Relaxed structures from a DFT study of these cases:
- a 2-atom Pd cluster on bare TiN(100)
- a single Pd adatom on bare TiN(100)
- a 3-atom Pd cluster on bare TiN(100)
- a 4-atom Pd cluster on bare TiN(100)
- a 5-atom Pd cluster on bare TiN(100)
- a 6-atom Pd cluster on bare TiN(100)

They can include metastable forms and reference structures, such as a clean host or a free molecule. Learned potentials proposed many of the starting structures, and made any amorphous part.

A slab (N52Pd5Ti52), relaxed in PBEsol with the first 52 atoms held:
109
Lattice="10.77 0 0 0 10.77 0 0 0 24.9" pbc="T T F"
N 0 0 2
Ti 2.071 0.414 2
N 4.142 0.828 2
Ti 6.214 1.243 2
N 8.285 1.657 2
Ti 10.356 2.071 2
N 1.657 2.485 2
Ti 3.728 2.9 2
N 5.799 3.314 2
Ti 7.87 3.728 2
N 9.942 4.142 2
Ti 1.243 4.556 2
N 3.314 4.971 2
Ti 5.385 5.385 2
N 7.456 5.799 2
Ti 9.527 6.214 2
N 0.828 6.628 2
Ti 2.9 7.042 2
N 4.971 7.456 2
Ti 7.042 7.87 2
N 9.113 8.285 2
Ti 0.414 8.699 2
N 2.485 9.113 2
Ti 4.556 9.527 2
N 6.628 9.942 2
Ti 8.699 10.356 2
Ti 0 0 4.112
N 2.071 0.414 4.112
Ti 4.142 0.828 4.112
N 6.214 1.243 4.112
Ti 8.285 1.657 4.112
N 10.356 2.071 4.112
Ti 1.657 2.485 4.112
N 3.728 2.9 4.112
Ti 5.799 3.314 4.112
N 7.87 3.728 4.112
Ti 9.942 4.142 4.112
N 1.243 4.556 4.112
Ti 3.314 4.971 4.112
N 5.385 5.385 4.112
Ti 7.456 5.799 4.112
N 9.527 6.214 4.112
Ti 0.828 6.628 4.112
N 2.9 7.042 4.112
Ti 4.971 7.456 4.112
N 7.042 7.87 4.112
Ti 9.113 8.285 4.112
N 0.414 8.699 4.112
Ti 2.485 9.113 4.112
N 4.556 9.527 4.112
Ti 6.628 9.942 4.112
N 8.699 10.356 4.112
Ti 2.062 0.416 6.194
N 4.141 0.827 6.217
Ti 6.22 1.24 6.201
Ti 10.359 2.063 6.168
N 1.662 2.484 6.248
Ti 3.72 2.9 6.195
N 5.799 3.316 6.217
Ti 7.881 3.733 6.18
Ti 1.225 4.545 6.195
N 3.311 4.972 6.227
Ti 5.389 5.39 6.198
N 7.46 5.801 6.242
Ti 9.533 6.205 6.21
N 0.827 6.627 6.242
Ti 2.895 7.041 6.211
N 4.97 7.458 6.221
Ti 7.046 7.872 6.211
N 9.113 8.286 6.235
Ti 0.407 8.706 6.205
N 2.486 9.114 6.223
Ti 4.559 9.528 6.204
N 6.632 9.943 6.227
Ti 8.707 10.366 6.202
N 8.279 1.656 6.25
N 9.937 4.145 6.253
N 0 10.767 6.26
N 10.348 2.089 8.138
Ti 4.145 0.829 8.197
Ti 5.794 3.308 8.192
Ti 3.341 4.975 8.215
Ti 7.42 5.799 8.243
Ti 0.852 6.659 8.238
Ti 4.964 7.46 8.202
Ti 9.108 8.287 8.23
Ti 2.494 9.117 8.207
Ti 6.612 9.941 8.213
Ti 0.028 0.006 8.325
N 6.202 1.251 8.343
Ti 8.266 1.701 8.303
Ti 1.685 2.464 8.303
N 3.738 2.895 8.332
N 7.832 3.719 8.29
N 1.295 4.591 8.275
N 9.527 6.267 8.315
N 7.03 7.874 8.35
N 8.663 10.315 8.338
N 2.099 0.403 8.369
Ti 9.915 4.07 8.358
N 5.388 5.387 8.363
N 2.91 7.048 8.36
N 0.421 8.707 8.353
N 4.556 9.526 8.357
Pd 0.986 4.114 10.249
Pd 9.075 0.284 10.272
Pd 9.439 5.638 10.278
Pd 0.759 1.373 10.489
Pd 9.39 2.954 10.687

A slab (N52Pd5Ti52), relaxed in RPBE with the first 52 atoms held:
109
Lattice="10.77 0 0 0 10.77 0 0 0 24.9" pbc="T T F"
N 0 0 2
Ti 2.071 0.414 2
N 4.142 0.828 2
Ti 6.214 1.243 2
N 8.285 1.657 2
Ti 10.356 2.071 2
N 1.657 2.485 2
Ti 3.728 2.9 2
N 5.799 3.314 2
Ti 7.87 3.728 2
N 9.942 4.142 2
Ti 1.243 4.556 2
N 3.314 4.971 2
Ti 5.385 5.385 2
N 7.456 5.799 2
Ti 9.527 6.214 2
N 0.828 6.628 2
Ti 2.9 7.042 2
N 4.971 7.456 2
Ti 7.042 7.87 2
N 9.113 8.285 2
Ti 0.414 8.699 2
N 2.485 9.113 2
Ti 4.556 9.527 2
N 6.628 9.942 2
Ti 8.699 10.356 2
Ti 0 0 4.112
N 2.071 0.414 4.112
Ti 4.142 0.828 4.112
N 6.214 1.243 4.112
Ti 8.285 1.657 4.112
N 10.356 2.071 4.112
Ti 1.657 2.485 4.112
N 3.728 2.9 4.112
Ti 5.799 3.314 4.112
N 7.87 3.728 4.112
Ti 9.942 4.142 4.112
N 1.243 4.556 4.112
Ti 3.314 4.971 4.112
N 5.385 5.385 4.112
Ti 7.456 5.799 4.112
N 9.527 6.214 4.112
Ti 0.828 6.628 4.112
N 2.9 7.042 4.112
Ti 4.971 7.456 4.112
N 7.042 7.87 4.112
Ti 9.113 8.285 4.112
N 0.414 8.699 4.112
Ti 2.485 9.113 4.112
N 4.556 9.527 4.112
Ti 6.628 9.942 4.112
N 8.699 10.356 4.112
Ti 5.384 5.396 6.245
Ti 2.91 7.043 6.244
Ti 7.031 7.87 6.245
Ti 4.557 9.517 6.245
N 0 0 6.272
Ti 2.072 0.416 6.265
N 4.143 0.825 6.292
Ti 6.213 1.238 6.257
N 8.285 1.657 6.272
Ti 10.356 2.071 6.26
N 1.657 2.486 6.272
Ti 3.729 2.905 6.257
N 5.799 3.317 6.292
Ti 7.87 3.727 6.265
N 9.941 4.142 6.272
Ti 1.241 4.557 6.265
N 3.314 4.971 6.305
N 7.455 5.8 6.306
Ti 9.522 6.214 6.257
N 0.832 6.628 6.292
N 4.971 7.456 6.339
N 9.11 8.284 6.292
Ti 0.419 8.698 6.257
N 2.486 9.113 6.305
N 6.627 9.941 6.305
Ti 8.7 10.355 6.265
Ti 10.76 0.007 8.298
Ti 4.136 0.853 8.329
Ti 8.292 1.667 8.298
Ti 1.65 2.475 8.298
Ti 5.805 3.289 8.329
Ti 9.952 4.136 8.298
Ti 0.804 6.622 8.329
Ti 9.138 8.291 8.329
Ti 3.281 4.924 8.358
N 5.393 5.347 8.373
Ti 7.503 5.767 8.358
N 2.861 7.034 8.373
N 7.08 7.878 8.373
Ti 2.439 9.145 8.358
N 4.549 9.565 8.373
Ti 6.66 9.988 8.358
N 2.06 0.424 8.469
N 6.222 1.251 8.473
N 10.356 2.071 8.474
N 3.72 2.891 8.473
N 7.882 3.718 8.469
N 1.233 4.545 8.469
N 9.536 6.205 8.473
Ti 4.97 7.456 8.499
N 0.406 8.707 8.472
N 8.709 10.367 8.469
Pd 5.354 5.538 10.453
Pd 3.051 7.074 10.453
Pd 6.891 7.84 10.452
Pd 4.589 9.375 10.452
Pd 4.97 7.46 12.38

A slab (N52Pd5Ti52), relaxed in PBEsol with the first 52 atoms held:
109
Lattice="10.77 0 0 0 10.77 0 0 0 24.9" pbc="T T F"
N 0 0 2
Ti 2.071 0.414 2
N 4.142 0.828 2
Ti 6.214 1.243 2
N 8.285 1.657 2
Ti 10.356 2.071 2
N 1.657 2.485 2
Ti 3.728 2.9 2
N 5.799 3.314 2
Ti 7.87 3.728 2
N 9.942 4.142 2
Ti 1.243 4.556 2
N 3.314 4.971 2
Ti 5.385 5.385 2
N 7.456 5.799 2
Ti 9.527 6.214 2
N 0.828 6.628 2
Ti 2.9 7.042 2
N 4.971 7.456 2
Ti 7.042 7.87 2
N 9.113 8.285 2
Ti 0.414 8.699 2
N 2.485 9.113 2
Ti 4.556 9.527 2
N 6.628 9.942 2
Ti 8.699 10.356 2
Ti 0 0 4.112
N 2.071 0.414 4.112
Ti 4.142 0.828 4.112
N 6.214 1.243 4.112
Ti 8.285 1.657 4.112
N 10.356 2.071 4.112
Ti 1.657 2.485 4.112
N 3.728 2.9 4.112
Ti 5.799 3.314 4.112
N 7.87 3.728 4.112
Ti 9.942 4.142 4.112
N 1.243 4.556 4.112
Ti 3.314 4.971 4.112
N 5.385 5.385 4.112
Ti 7.456 5.799 4.112
N 9.527 6.214 4.112
Ti 0.828 6.628 4.112
N 2.9 7.042 4.112
Ti 4.971 7.456 4.112
N 7.042 7.87 4.112
Ti 9.113 8.285 4.112
N 0.414 8.699 4.112
Ti 2.485 9.113 4.112
N 4.556 9.527 4.112
Ti 6.628 9.942 4.112
N 8.699 10.356 4.112
N 0 0 6.215
Ti 2.071 0.417 6.2
N 4.142 0.827 6.233
Ti 6.213 1.238 6.194
N 8.285 1.657 6.215
Ti 10.356 2.071 6.196
N 1.656 2.485 6.215
Ti 3.729 2.904 6.194
N 5.799 3.315 6.233
Ti 7.87 3.726 6.2
N 9.941 4.142 6.215
Ti 1.24 4.557 6.2
N 3.313 4.97 6.245
Ti 5.385 5.392 6.189
N 7.457 5.798 6.245
Ti 9.523 6.214 6.194
N 0.83 6.628 6.233
Ti 2.906 7.042 6.189
Ti 7.035 7.871 6.189
N 9.112 8.284 6.233
Ti 0.419 8.698 6.195
N 2.484 9.114 6.245
Ti 4.556 9.521 6.189
N 6.629 9.943 6.245
Ti 8.701 10.356 6.2
N 4.971 7.456 6.266
Ti 10.758 0.007 8.197
Ti 4.136 0.855 8.226
Ti 8.292 1.669 8.197
Ti 1.649 2.474 8.197
Ti 5.805 3.288 8.226
Ti 9.953 4.135 8.197
Ti 3.275 4.915 8.25
N 5.394 5.335 8.25
Ti 0.802 6.622 8.226
N 2.85 7.032 8.249
N 7.092 7.88 8.25
Ti 9.139 8.291 8.226
Ti 2.429 9.152 8.25
N 4.546 9.577 8.25
Ti 7.512 5.761 8.251
Ti 4.971 7.456 8.326
Ti 6.666 9.998 8.25
N 2.058 0.425 8.352
N 6.223 1.251 8.356
N 10.356 2.071 8.354
N 3.719 2.891 8.356
N 7.883 3.717 8.352
N 1.232 4.544 8.352
N 9.536 6.204 8.356
N 0.406 8.708 8.357
N 8.71 10.369 8.352
Pd 5.346 5.587 10.246
Pd 3.103 7.083 10.245
Pd 6.84 7.829 10.245
Pd 4.599 9.326 10.245
Pd 4.97 7.457 12.1

A slab (N52Pd6Ti52), relaxed in r2SCAN+rVV10 with the first 52 atoms held:
110
Lattice="10.77 0 0 0 10.77 0 0 0 24.9" pbc="T T F"
N 0 0 2
Ti 2.071 0.414 2
N 4.142 0.828 2
Ti 6.214 1.243 2
N 8.285 1.657 2
Ti 10.356 2.071 2
N 1.657 2.485 2
Ti 3.728 2.9 2
N 5.799 3.314 2
Ti 7.87 3.728 2
N 9.942 4.142 2
Ti 1.243 4.556 2
N 3.314 4.971 2
Ti 5.385 5.385 2
N 7.456 5.799 2
Ti 9.527 6.214 2
N 0.828 6.628 2
Ti 2.9 7.042 2
N 4.971 7.456 2
Ti 7.042 7.87 2
N 9.113 8.285 2
Ti 0.414 8.699 2
N 2.485 9.113 2
Ti 4.556 9.527 2
N 6.628 9.942 2
Ti 8.699 10.356 2
Ti 0 0 4.112
N 2.071 0.414 4.112
Ti 4.142 0.828 4.112
N 6.214 1.243 4.112
Ti 8.285 1.657 4.112
N 10.356 2.071 4.112
Ti 1.657 2.485 4.112
N 3.728 2.9 4.112
Ti 5.799 3.314 4.112
N 7.87 3.728 4.112
Ti 9.942 4.142 4.112
N 1.243 4.556 4.112
Ti 3.314 4.971 4.112
N 5.385 5.385 4.112
Ti 7.456 5.799 4.112
N 9.527 6.214 4.112
Ti 0.828 6.628 4.112
N 2.9 7.042 4.112
Ti 4.971 7.456 4.112
N 7.042 7.87 4.112
Ti 9.113 8.285 4.112
N 0.414 8.699 4.112
Ti 2.485 9.113 4.112
N 4.556 9.527 4.112
Ti 6.628 9.942 4.112
N 8.699 10.356 4.112
N -0.001 0 6.24
Ti 2.072 0.417 6.222
N 4.141 0.828 6.248
Ti 6.213 1.249 6.224
N 8.283 1.66 6.247
Ti 10.352 2.078 6.231
Ti 3.73 2.915 6.201
Ti 7.854 3.735 6.219
Ti 1.252 4.563 6.219
Ti 5.391 5.383 6.185
Ti 9.518 6.203 6.221
Ti 2.921 7.029 6.211
Ti 7.031 7.863 6.202
N 9.115 8.286 6.242
Ti 0.424 8.694 6.23
Ti 4.559 9.513 6.216
Ti 8.695 10.358 6.224
N 1.655 2.489 6.264
N 5.801 3.311 6.284
N 9.939 4.141 6.252
N 3.31 4.966 6.275
N 7.459 5.799 6.283
N 0.83 6.627 6.261
N 4.974 7.461 6.274
N 2.488 9.111 6.257
N 6.626 9.941 6.263
Ti 8.283 1.648 8.249
N 5.37 5.396 8.166
Ti 9.12 8.285 8.239
Ti 10.761 10.765 8.241
Ti 4.147 0.843 8.252
Ti 1.653 2.455 8.286
N 3.729 2.87 8.306
Ti 9.931 4.14 8.263
N 1.189 4.558 8.329
Ti 0.808 6.644 8.277
N 2.864 7.066 8.288
N 7.076 7.882 8.303
Ti 2.469 9.137 8.274
N 4.536 9.572 8.325
Ti 6.656 9.946 8.285
N 2.067 0.422 8.396
N 6.209 1.247 8.376
N 10.352 2.063 8.383
Ti 5.765 3.316 8.391
N 7.908 3.694 8.363
Ti 3.365 4.952 8.422
Ti 7.443 5.837 8.389
N 9.519 6.221 8.383
Ti 5.007 7.416 8.425
N 0.41 8.704 8.396
N 8.699 10.353 8.399
Pd 1.777 4.431 10.342
Pd 4.892 9.085 10.341
Pd 7.167 4.208 10.365
Pd 3.258 6.807 10.36
Pd 4.479 4.376 10.714
Pd 5.963 6.61 10.717

A slab (N52Pd6Ti52), relaxed in r2SCAN+rVV10 with the first 52 atoms held:
110
Lattice="10.77 0 0 0 10.77 0 0 0 24.9" pbc="T T F"
N 0 0 2
Ti 2.071 0.414 2
N 4.142 0.828 2
Ti 6.214 1.243 2
N 8.285 1.657 2
Ti 10.356 2.071 2
N 1.657 2.485 2
Ti 3.728 2.9 2
N 5.799 3.314 2
Ti 7.87 3.728 2
N 9.942 4.142 2
Ti 1.243 4.556 2
N 3.314 4.971 2
Ti 5.385 5.385 2
N 7.456 5.799 2
Ti 9.527 6.214 2
N 0.828 6.628 2
Ti 2.9 7.042 2
N 4.971 7.456 2
Ti 7.042 7.87 2
N 9.113 8.285 2
Ti 0.414 8.699 2
N 2.485 9.113 2
Ti 4.556 9.527 2
N 6.628 9.942 2
Ti 8.699 10.356 2
Ti 0 0 4.112
N 2.071 0.414 4.112
Ti 4.142 0.828 4.112
N 6.214 1.243 4.112
Ti 8.285 1.657 4.112
N 10.356 2.071 4.112
Ti 1.657 2.485 4.112
N 3.728 2.9 4.112
Ti 5.799 3.314 4.112
N 7.87 3.728 4.112
Ti 9.942 4.142 4.112
N 1.243 4.556 4.112
Ti 3.314 4.971 4.112
N 5.385 5.385 4.112
Ti 7.456 5.799 4.112
N 9.527 6.214 4.112
Ti 0.828 6.628 4.112
N 2.9 7.042 4.112
Ti 4.971 7.456 4.112
N 7.042 7.87 4.112
Ti 9.113 8.285 4.112
N 0.414 8.699 4.112
Ti 2.485 9.113 4.112
N 4.556 9.527 4.112
Ti 6.628 9.942 4.112
N 8.699 10.356 4.112
N -0.001 0 6.24
Ti 2.073 0.417 6.222
N 4.141 0.828 6.249
Ti 6.213 1.25 6.226
N 8.283 1.661 6.246
Ti 10.352 2.079 6.231
Ti 3.729 2.916 6.201
Ti 7.854 3.735 6.221
Ti 1.253 4.564 6.218
Ti 5.39 5.383 6.187
Ti 9.518 6.202 6.222
Ti 2.922 7.028 6.212
Ti 7.029 7.864 6.203
N 9.114 8.286 6.243
Ti 0.425 8.694 6.23
Ti 4.558 9.512 6.216
Ti 8.695 10.359 6.225
N 1.655 2.489 6.263
N 5.8 3.312 6.284
N 9.939 4.141 6.252
N 3.31 4.966 6.275
N 7.459 5.799 6.283
N 0.83 6.627 6.264
N 4.975 7.46 6.274
N 2.488 9.111 6.26
N 6.626 9.941 6.261
Ti 8.282 1.648 8.249
N 5.367 5.398 8.167
Ti 9.121 8.286 8.239
Ti 10.761 10.764 8.24
Ti 4.148 0.844 8.254
Ti 1.653 2.455 8.282
N 3.728 2.872 8.312
Ti 9.931 4.139 8.265
N 1.189 4.555 8.328
Ti 0.808 6.644 8.282
N 2.864 7.066 8.285
N 7.074 7.883 8.31
Ti 2.469 9.137 8.279
N 4.539 9.574 8.323
Ti 6.654 9.946 8.281
N 2.067 0.42 8.395
N 6.21 1.248 8.378
N 10.352 2.062 8.382
Ti 5.765 3.316 8.385
N 7.908 3.694 8.369
Ti 3.364 4.95 8.429
Ti 7.445 5.839 8.382
N 9.519 6.221 8.384
Ti 5.008 7.415 8.434
N 0.41 8.704 8.395
N 8.7 10.354 8.398
Pd 1.743 4.46 10.34
Pd 4.85 9.101 10.339
Pd 7.141 4.227 10.367
Pd 3.228 6.826 10.358
Pd 4.45 4.398 10.724
Pd 5.93 6.63 10.73

A slab (N52Pd6Ti52), relaxed in r2SCAN+rVV10 with the first 52 atoms held:
110
Lattice="10.77 0 0 0 10.77 0 0 0 24.9" pbc="T T F"
N 0 0 2
Ti 2.071 0.414 2
N 4.142 0.828 2
Ti 6.214 1.243 2
N 8.285 1.657 2
Ti 10.356 2.071 2
N 1.657 2.485 2
Ti 3.728 2.9 2
N 5.799 3.314 2
Ti 7.87 3.728 2
N 9.942 4.142 2
Ti 1.243 4.556 2
N 3.314 4.971 2
Ti 5.385 5.385 2
N 7.456 5.799 2
Ti 9.527 6.214 2
N 0.828 6.628 2
Ti 2.9 7.042 2
N 4.971 7.456 2
Ti 7.042 7.87 2
N 9.113 8.285 2
Ti 0.414 8.699 2
N 2.485 9.113 2
Ti 4.556 9.527 2
N 6.628 9.942 2
Ti 8.699 10.356 2
Ti 0 0 4.112
N 2.071 0.414 4.112
Ti 4.142 0.828 4.112
N 6.214 1.243 4.112
Ti 8.285 1.657 4.112
N 10.356 2.071 4.112
Ti 1.657 2.485 4.112
N 3.728 2.9 4.112
Ti 5.799 3.314 4.112
N 7.87 3.728 4.112
Ti 9.942 4.142 4.112
N 1.243 4.556 4.112
Ti 3.314 4.971 4.112
N 5.385 5.385 4.112
Ti 7.456 5.799 4.112
N 9.527 6.214 4.112
Ti 0.828 6.628 4.112
N 2.9 7.042 4.112
Ti 4.971 7.456 4.112
N 7.042 7.87 4.112
Ti 9.113 8.285 4.112
N 0.414 8.699 4.112
Ti 2.485 9.113 4.112
N 4.556 9.527 4.112
Ti 6.628 9.942 4.112
N 8.699 10.356 4.112
Ti 2.074 0.412 6.225
Ti 6.21 1.243 6.233
N 8.285 1.656 6.242
Ti 10.358 2.069 6.231
Ti 3.727 2.906 6.212
Ti 7.868 3.726 6.227
N 9.942 4.14 6.246
Ti 1.25 4.562 6.209
Ti 5.376 5.386 6.209
N 7.454 5.798 6.248
Ti 9.528 6.215 6.218
Ti 2.897 7.048 6.186
Ti 7.044 7.873 6.22
N 9.115 8.286 6.245
Ti 0.42 8.696 6.209
Ti 4.554 9.52 6.203
N 6.627 9.943 6.246
Ti 8.7 10.355 6.231
N 0 10.768 6.248
N 4.143 0.828 6.261
N 1.658 2.487 6.268
N 5.798 3.315 6.265
N 3.314 4.967 6.26
N 0.82 6.627 6.256
N 4.979 7.459 6.256
N 2.484 9.119 6.263
N 2.902 7.029 8.148
Ti 8.292 1.655 8.243
Ti 9.923 4.135 8.248
Ti 7.469 5.801 8.247
Ti 9.099 8.288 8.245
Ti 6.643 9.952 8.249
Ti 10.761 0.008 8.252
Ti 4.144 0.825 8.277
Ti 1.631 2.461 8.283
N 3.738 2.855 8.294
Ti 5.836 3.296 8.284
Ti 3.305 5.019 8.348
Ti 0.797 6.621 8.321
Ti 5 7.464 8.319
Ti 2.483 9.117 8.336
N 2.067 0.409 8.367
N 6.224 1.239 8.389
N 10.351 2.07 8.402
N 7.871 3.727 8.4
N 1.21 4.541 8.375
N 5.419 5.381 8.375
N 9.521 6.215 8.368
N 7.051 7.872 8.37
N 0.384 8.716 8.406
N 4.581 9.546 8.404
N 8.698 10.358 8.395
Pd 3.654 3.249 10.3
Pd 1.776 5.315 10.384
Pd 4.602 5.88 10.383
Pd 1.242 8.127 10.363
Pd 4.011 8.692 10.365
Pd 2.915 6.98 12.068

A slab (N52Pd6Ti52), relaxed in RPBE with the first 52 atoms held:
110
Lattice="10.77 0 0 0 10.77 0 0 0 24.9" pbc="T T F"
N 0 0 2
Ti 2.071 0.414 2
N 4.142 0.828 2
Ti 6.214 1.243 2
N 8.285 1.657 2
Ti 10.356 2.071 2
N 1.657 2.485 2
Ti 3.728 2.9 2
N 5.799 3.314 2
Ti 7.87 3.728 2
N 9.942 4.142 2
Ti 1.243 4.556 2
N 3.314 4.971 2
Ti 5.385 5.385 2
N 7.456 5.799 2
Ti 9.527 6.214 2
N 0.828 6.628 2
Ti 2.9 7.042 2
N 4.971 7.456 2
Ti 7.042 7.87 2
N 9.113 8.285 2
Ti 0.414 8.699 2
N 2.485 9.113 2
Ti 4.556 9.527 2
N 6.628 9.942 2
Ti 8.699 10.356 2
Ti 0 0 4.112
N 2.071 0.414 4.112
Ti 4.142 0.828 4.112
N 6.214 1.243 4.112
Ti 8.285 1.657 4.112
N 10.356 2.071 4.112
Ti 1.657 2.485 4.112
N 3.728 2.9 4.112
Ti 5.799 3.314 4.112
N 7.87 3.728 4.112
Ti 9.942 4.142 4.112
N 1.243 4.556 4.112
Ti 3.314 4.971 4.112
N 5.385 5.385 4.112
Ti 7.456 5.799 4.112
N 9.527 6.214 4.112
Ti 0.828 6.628 4.112
N 2.9 7.042 4.112
Ti 4.971 7.456 4.112
N 7.042 7.87 4.112
Ti 9.113 8.285 4.112
N 0.414 8.699 4.112
Ti 2.485 9.113 4.112
N 4.556 9.527 4.112
Ti 6.628 9.942 4.112
N 8.699 10.356 4.112
Ti 3.732 2.919 6.244
Ti 5.385 5.386 6.234
Ti 7.028 7.86 6.247
Ti 2.073 0.416 6.265
N 4.142 0.828 6.285
Ti 6.213 1.252 6.269
N 8.282 1.662 6.282
Ti 10.352 2.077 6.274
N 1.656 2.489 6.301
N 5.8 3.314 6.326
Ti 7.854 3.736 6.256
N 9.94 4.142 6.29
Ti 1.255 4.564 6.253
N 3.31 4.967 6.321
N 7.457 5.798 6.325
Ti 9.517 6.205 6.266
N 0.833 6.626 6.301
Ti 2.925 7.027 6.253
N 4.973 7.46 6.32
N 9.114 8.284 6.279
Ti 0.425 8.693 6.278
N 2.49 9.109 6.297
Ti 4.559 9.511 6.25
N 6.625 9.94 6.299
Ti 8.695 10.357 6.268
N 0 10.769 6.277
Ti 4.149 0.842 8.315
Ti 8.282 1.647 8.312
Ti 1.651 2.457 8.347
Ti 9.931 4.139 8.329
N 5.37 5.396 8.255
Ti 0.812 6.639 8.347
Ti 9.124 8.286 8.302
Ti 2.474 9.137 8.346
Ti 6.653 9.946 8.346
Ti 10.762 10.764 8.303
N 3.728 2.873 8.389
N 1.2 4.555 8.423
N 2.873 7.06 8.376
N 7.071 7.883 8.387
N 4.543 9.565 8.418
N 2.068 0.42 8.481
N 6.209 1.248 8.461
N 10.351 2.062 8.464
Ti 5.773 3.321 8.47
N 7.903 3.7 8.46
Ti 3.352 4.949 8.542
Ti 7.444 5.829 8.467
N 9.52 6.221 8.468
Ti 5.004 7.427 8.546
N 0.411 8.703 8.481
N 8.7 10.353 8.485
Pd 7.188 4.194 10.529
Pd 1.698 4.429 10.504
Pd 3.219 6.83 10.516
Pd 4.859 9.153 10.503
Pd 4.452 4.354 10.906
Pd 5.97 6.642 10.911

A slab (N52Pd6Ti52), relaxed in PBEsol with the first 52 atoms held:
110
Lattice="10.77 0 0 0 10.77 0 0 0 24.9" pbc="T T F"
N 0 0 2
Ti 2.071 0.414 2
N 4.142 0.828 2
Ti 6.214 1.243 2
N 8.285 1.657 2
Ti 10.356 2.071 2
N 1.657 2.485 2
Ti 3.728 2.9 2
N 5.799 3.314 2
Ti 7.87 3.728 2
N 9.942 4.142 2
Ti 1.243 4.556 2
N 3.314 4.971 2
Ti 5.385 5.385 2
N 7.456 5.799 2
Ti 9.527 6.214 2
N 0.828 6.628 2
Ti 2.9 7.042 2
N 4.971 7.456 2
Ti 7.042 7.87 2
N 9.113 8.285 2
Ti 0.414 8.699 2
N 2.485 9.113 2
Ti 4.556 9.527 2
N 6.628 9.942 2
Ti 8.699 10.356 2
Ti 0 0 4.112
N 2.071 0.414 4.112
Ti 4.142 0.828 4.112
N 6.214 1.243 4.112
Ti 8.285 1.657 4.112
N 10.356 2.071 4.112
Ti 1.657 2.485 4.112
N 3.728 2.9 4.112
Ti 5.799 3.314 4.112
N 7.87 3.728 4.112
Ti 9.942 4.142 4.112
N 1.243 4.556 4.112
Ti 3.314 4.971 4.112
N 5.385 5.385 4.112
Ti 7.456 5.799 4.112
N 9.527 6.214 4.112
Ti 0.828 6.628 4.112
N 2.9 7.042 4.112
Ti 4.971 7.456 4.112
N 7.042 7.87 4.112
Ti 9.113 8.285 4.112
N 0.414 8.699 4.112
Ti 2.485 9.113 4.112
N 4.556 9.527 4.112
Ti 6.628 9.942 4.112
N 8.699 10.356 4.112
N 10.768 0 6.218
Ti 2.072 0.416 6.201
N 4.141 0.828 6.227
Ti 6.213 1.249 6.204
N 8.282 1.662 6.226
Ti 10.351 2.079 6.21
N 1.654 2.488 6.242
Ti 3.727 2.912 6.181
Ti 7.855 3.735 6.206
N 9.938 4.142 6.233
Ti 1.25 4.563 6.204
Ti 5.395 5.381 6.159
Ti 9.519 6.203 6.202
N 0.83 6.627 6.242
Ti 2.919 7.03 6.195
N 4.974 7.459 6.25
Ti 7.032 7.866 6.181
N 9.115 8.287 6.22
Ti 0.425 8.695 6.209
N 2.489 9.111 6.239
Ti 4.558 9.514 6.201
N 6.626 9.941 6.239
Ti 8.695 10.36 6.202
N 5.799 3.31 6.258
N 3.311 4.966 6.25
N 7.46 5.8 6.258
N 5.37 5.396 8.14
Ti 4.146 0.846 8.214
Ti 8.283 1.645 8.212
Ti 1.651 2.45 8.241
Ti 9.929 4.138 8.229
Ti 0.802 6.648 8.24
Ti 9.121 8.288 8.199
Ti 2.463 9.142 8.239
Ti 6.659 9.949 8.239
Ti 10.759 10.765 8.2
N 6.21 1.246 8.343
N 10.351 2.061 8.348
N 3.727 2.868 8.287
Ti 5.761 3.31 8.325
N 1.183 4.555 8.304
Ti 3.369 4.95 8.35
Ti 7.447 5.845 8.324
N 9.518 6.224 8.349
N 2.861 7.069 8.264
N 7.078 7.886 8.282
N 4.536 9.58 8.299
N 2.064 0.421 8.36
N 7.908 3.692 8.352
Ti 5.01 7.411 8.352
N 0.407 8.707 8.36
N 8.7 10.354 8.363
Pd 7.152 4.219 10.29
Pd 1.782 4.476 10.27
Pd 3.257 6.805 10.284
Pd 4.85 9.058 10.267
Pd 4.473 4.391 10.644
Pd 5.944 6.609 10.648
